Relaxed structures from a DFT study of the reaction N-H* + SiH2(NEt2)2 → N-SiH(NEt2)2* + H2 (first ligand exchange) on β-Si3N4(0001) with 6.0 NH2 and 6.0 NH per nm²

They can include metastable forms, forms that only their symmetry keeps from distorting, and reference structures, such as a clean host or a free molecule. Many lattices were held, and may come from another functional. Learned potentials proposed many of the starting structures, and made any amorphous part.

A slab (8 C, 65 H, 71 N and 46 Si atoms), relaxed in r2SCAN+rVV10 with the first 60 atoms held:
190
Lattice="13.1581 0 0 -6.5791 11.3953 0 0 0 27.5" pbc="T T F"
H 10.907 0.976 6
H 6.859 1.361 6
H 1.971 1.461 6
H 4.328 4.775 6
H 0.28 5.159 6
H 8.55 5.26 6
H -2.251 8.573 6
H 6.859 8.958 6
H 1.971 9.058 6
H 4.546 1.866 6.36
H -0.657 2.727 6.36
H 9.268 3.005 6.359
H -2.033 5.664 6.36
H 5.922 6.525 6.36
H 2.69 6.803 6.359
H 4.546 9.463 6.36
H -0.657 10.323 6.36
H -3.89 10.602 6.359
N 8.772 0 7.197
Si 10.487 0.212 7.197
Si 7.731 1.378 7.197
Si 1.52 2.207 7.197
N -0.203 2.392 7.197
N 4.609 2.426 7.197
N 8.752 2.779 7.197
N 2.193 3.798 7.197
Si 3.908 4.011 7.197
Si 1.152 5.177 7.197
Si 8.099 6.006 7.197
N -1.97 6.225 7.197
N 6.376 6.19 7.197
N 2.173 6.577 7.197
N -4.386 7.597 7.197
Si -2.672 7.809 7.197
Si 7.731 8.975 7.197
Si 1.52 9.804 7.197
N -0.203 9.989 7.197
N 4.609 10.023 7.197
N -4.406 10.375 7.197
N 4.386 0 8.649
N 10.985 1.02 8.649
N 1.97 1.372 8.649
N 6.782 1.406 8.649
Si 5.059 1.591 8.649
Si -1.152 2.42 8.649
Si 9.251 3.586 8.649
N -2.193 3.798 8.649
N 4.406 4.818 8.649
N 0.203 5.205 8.649
N 8.549 5.171 8.649
Si -1.52 5.39 8.649
Si 5.427 6.218 8.649
Si 2.672 7.384 8.649
N 4.386 7.597 8.649
N -2.173 8.617 8.649
N 1.97 8.969 8.649
N 6.782 9.003 8.649
Si 5.059 9.188 8.649
Si -1.152 10.017 8.649
Si -3.908 11.183 8.649
Si 10.492 0.2 10.102
Si 7.739 1.389 10.101
Si 1.505 2.208 10.102
N -0.22 2.392 10.096
N 4.615 2.414 10.093
N 8.761 2.791 10.094
N 2.192 3.799 10.131
Si 3.913 3.998 10.1
Si 1.159 5.19 10.102
Si 8.086 6.007 10.101
N -1.962 6.211 10.095
N 6.36 6.19 10.094
N 2.183 6.591 10.096
N -4.386 7.597 10.129
Si -2.665 7.797 10.099
Si 7.738 8.988 10.099
Si 1.506 9.802 10.106
N -0.218 9.989 10.094
N 4.616 10.009 10.096
N -4.401 10.39 10.093
N 2.193 11.393 10.13
N -2.168 8.601 11.549
N 4.383 0.002 11.641
N 10.99 1.001 11.556
N 1.951 1.378 11.555
N 6.793 1.423 11.552
Si 5.076 1.587 11.554
Si -1.163 2.406 11.559
Si 9.246 3.6 11.556
N 4.411 4.8 11.554
N 0.217 5.223 11.558
N 8.533 5.175 11.554
Si -1.504 5.386 11.557
Si 5.418 6.205 11.556
Si 2.669 7.399 11.558
N 1.945 8.967 11.567
N 6.794 9.017 11.552
Si 5.075 9.184 11.556
Si -1.166 10.008 11.552
Si -3.913 11.201 11.552
N -2.192 3.799 11.65
N 4.387 7.596 11.653
N -0.158 2.415 12.941
N 4.566 2.45 12.937
N 8.749 2.727 12.937
N 6.424 6.219 12.938
N -2.012 6.255 12.94
N 2.192 6.516 12.949
N -0.168 10.023 12.933
N 4.559 10.05 12.938
N -4.403 10.326 12.933
Si 10.468 0.229 13.019
Si 7.718 1.365 13.017
Si 1.536 2.206 13.02
Si 3.899 4.018 13.013
Si 1.145 5.157 13.02
Si 8.12 6.008 13.016
Si -2.677 7.829 13.012
Si 7.732 8.961 13.008
Si 1.522 9.813 13.027
N 8.765 0.001 13.159
N 2.194 3.797 13.18
N -4.383 7.597 13.171
H 4.151 1.816 13.622
H 9.505 2.678 13.622
H -0.501 3.088 13.629
H -2.443 5.624 13.618
H 2.988 6.393 13.582
H 6.093 6.91 13.613
H 4.17 9.419 13.636
H -3.637 10.268 13.607
H -0.516 10.684 13.628
H 1.893 7.955 14.324
N 10.897 1.121 14.432
N 6.726 1.29 14.426
N 2.106 1.376 14.425
N 4.338 4.935 14.412
N 0.141 5.091 14.424
N 8.683 5.179 14.423
N -2.265 8.749 14.409
N 6.733 8.891 14.414
H 5.321 5.143 14.532
H -0.545 5.825 14.538
N 1.994 8.964 14.46
H 1.802 0.42 14.555
H 11.875 1.319 14.59
H 6.074 2.043 14.594
H 8.377 4.226 14.563
H -1.297 8.964 14.61
H 6.077 9.649 14.554
H -2.762 8.477 15.246
H 10.431 0.809 15.275
H 7.218 1.013 15.268
H 2.04 1.907 15.284
H 3.919 4.615 15.275
H 0.634 4.903 15.288
H 8.638 5.716 15.279
H 7.228 8.672 15.269
H 4.068 7.824 15.451
H -1.669 11.167 16.047
Si 1.876 9.543 16.067
H 2.096 11.019 16.077
H 0.105 7.421 16.191
C 4.251 8.09 16.495
H 5.092 8.8 16.486
H 5.521 6.366 16.749
N 0.324 9.395 16.807
H -1.329 8.106 16.919
C -0.236 8.063 17.015
N 3.044 8.708 17.027
C -1.687 10.861 17.097
H -2.398 10.036 17.197
H 3.854 6.122 17.309
C 4.677 6.842 17.258
H 0.363 11.346 17.506
C -0.292 10.47 17.574
H 4.51 0.298 17.697
H 4.143 11.028 18.032
H 4.992 7.069 18.28
C 0.122 7.404 18.345
H -0.387 6.439 18.437
H 1.198 7.237 18.412
C 3.141 9.143 18.419
H 5.241 9.731 18.519
H -0.335 10.211 18.645
H 2.175 9.58 18.699
C 4.249 10.158 18.687
H 3.274 8.275 19.081
H -0.185 8.019 19.195
H 4.209 10.501 19.725

A slab (8 C, 65 H, 71 N and 46 Si atoms), relaxed in r2SCAN+rVV10 with the first 60 atoms held:
190
Lattice="13.1581 0 0 -6.5791 11.3953 0 0 0 27.5" pbc="T T F"
H 10.907 0.976 6
H 6.859 1.361 6
H 1.971 1.461 6
H 4.328 4.775 6
H 0.28 5.159 6
H 8.55 5.26 6
H -2.251 8.573 6
H 6.859 8.958 6
H 1.971 9.058 6
H 4.546 1.866 6.36
H -0.657 2.727 6.36
H 9.268 3.005 6.359
H -2.033 5.664 6.36
H 5.922 6.525 6.36
H 2.69 6.803 6.359
H 4.546 9.463 6.36
H -0.657 10.323 6.36
H -3.89 10.602 6.359
N 8.772 0 7.197
Si 10.487 0.212 7.197
Si 7.731 1.378 7.197
Si 1.52 2.207 7.197
N -0.203 2.392 7.197
N 4.609 2.426 7.197
N 8.752 2.779 7.197
N 2.193 3.798 7.197
Si 3.908 4.011 7.197
Si 1.152 5.177 7.197
Si 8.099 6.006 7.197
N -1.97 6.225 7.197
N 6.376 6.19 7.197
N 2.173 6.577 7.197
N -4.386 7.597 7.197
Si -2.672 7.809 7.197
Si 7.731 8.975 7.197
Si 1.52 9.804 7.197
N -0.203 9.989 7.197
N 4.609 10.023 7.197
N -4.406 10.375 7.197
N 4.386 0 8.649
N 10.985 1.02 8.649
N 1.97 1.372 8.649
N 6.782 1.406 8.649
Si 5.059 1.591 8.649
Si -1.152 2.42 8.649
Si 9.251 3.586 8.649
N -2.193 3.798 8.649
N 4.406 4.818 8.649
N 0.203 5.205 8.649
N 8.549 5.171 8.649
Si -1.52 5.39 8.649
Si 5.427 6.218 8.649
Si 2.672 7.384 8.649
N 4.386 7.597 8.649
N -2.173 8.617 8.649
N 1.97 8.969 8.649
N 6.782 9.003 8.649
Si 5.059 9.188 8.649
Si -1.152 10.017 8.649
Si -3.908 11.183 8.649
Si 10.492 0.2 10.102
Si 7.741 1.389 10.097
Si 1.504 2.207 10.102
N -0.221 2.392 10.096
N 4.613 2.413 10.091
N 8.762 2.791 10.093
N 2.19 3.799 10.131
Si 3.912 3.997 10.098
Si 1.157 5.19 10.103
Si 8.086 6.008 10.101
N -1.962 6.211 10.095
N 6.361 6.19 10.094
N 2.182 6.591 10.095
N -4.387 7.598 10.132
Si -2.665 7.797 10.101
Si 7.738 8.988 10.101
Si 1.505 9.8 10.109
N -0.219 9.984 10.095
N 4.616 10.009 10.095
N -4.401 10.39 10.094
N 2.193 11.391 10.129
N 6.794 1.423 11.541
Si 5.078 1.584 11.548
N 4.384 0 11.637
N 10.988 1.001 11.557
N 1.948 1.375 11.556
Si -1.166 2.407 11.559
Si 9.243 3.602 11.556
N 10.963 3.798 11.649
N 4.411 4.8 11.551
N 0.216 5.229 11.561
N 8.53 5.176 11.556
Si -1.507 5.386 11.558
Si 5.418 6.204 11.554
Si 2.672 7.4 11.553
N 4.389 7.598 11.647
N -2.17 8.598 11.556
N 1.941 8.966 11.576
N 6.794 9.021 11.556
Si 5.075 9.186 11.556
Si -1.167 10.006 11.554
Si -3.912 11.2 11.554
N -0.159 2.421 12.941
N 4.565 2.445 12.927
N 8.737 2.734 12.937
N -2.022 6.25 12.939
N 6.418 6.217 12.939
N 2.216 6.506 12.944
N -0.174 10.033 12.942
N 4.552 10.051 12.937
N -4.398 10.322 12.936
Si 10.462 0.23 13.019
Si 7.71 1.369 13.011
Si 1.535 2.207 13.02
Si 3.898 4.009 13.005
Si 1.148 5.161 13.021
Si 8.113 6.006 13.02
Si -2.687 7.822 13.017
Si 7.727 8.964 13.014
Si 1.519 9.819 13.039
N 8.761 0.007 13.161
N 2.193 3.796 13.176
N 8.766 7.596 13.18
H 4.174 1.812 13.625
H 9.491 2.685 13.624
H -0.5 3.096 13.627
H -2.435 5.616 13.625
H 3.021 6.359 13.56
H 6.077 6.892 13.625
H 4.169 9.419 13.638
H -3.639 10.272 13.618
H -0.515 10.737 13.599
H 2.038 7.939 14.174
N 10.898 1.131 14.423
N 6.722 1.264 14.403
N 2.1 1.378 14.428
N 4.343 4.908 14.412
N 0.152 5.111 14.431
N 8.67 5.177 14.43
N -2.243 8.724 14.425
N 1.992 8.933 14.447
N 6.722 8.913 14.422
H 5.33 5.09 14.544
H -0.505 5.873 14.547
H -1.252 8.908 14.525
H 6.09 9.693 14.549
H 1.792 0.423 14.557
H 11.874 1.341 14.581
H 8.357 4.225 14.564
H 6.075 1.991 14.661
H 7.123 0.753 15.181
H 10.419 0.865 15.272
H 2.017 1.912 15.284
H 3.907 4.581 15.265
H 0.675 4.957 15.284
H 8.603 5.714 15.285
H -2.62 8.343 15.284
H 7.235 8.721 15.274
H 4.259 8.934 15.917
Si 1.471 9.001 16.075
H 4.693 6.521 16.23
H 0.212 8.229 16.3
H 8.538 1.848 16.418
H -0.97 10.391 16.409
N 1.086 10.607 16.641
H 6.016 7.491 16.898
C 4.096 8.48 16.9
H 3.101 11.036 16.883
H 6.091 0.567 16.985
C 4.96 7.232 17.013
N 2.67 8.226 17.043
C -0.279 10.89 17.096
C 8.605 1.417 17.421
C 2.155 11.295 17.374
H 1.089 6.038 17.61
H 4.432 9.217 17.653
H 9.48 1.844 17.919
H 7.722 1.734 17.984
H 2.772 5.624 17.961
H 4.843 6.749 17.988
C 1.917 6.212 18.304
C 2.257 7.699 18.341
H 2.251 10.913 18.405
C -0.593 10.474 18.529
H 1.38 8.25 18.709
H -0.505 9.391 18.651
H -1.615 10.763 18.793
H 3.052 7.888 19.075
H 0.081 10.951 19.248
H 1.617 5.848 19.292
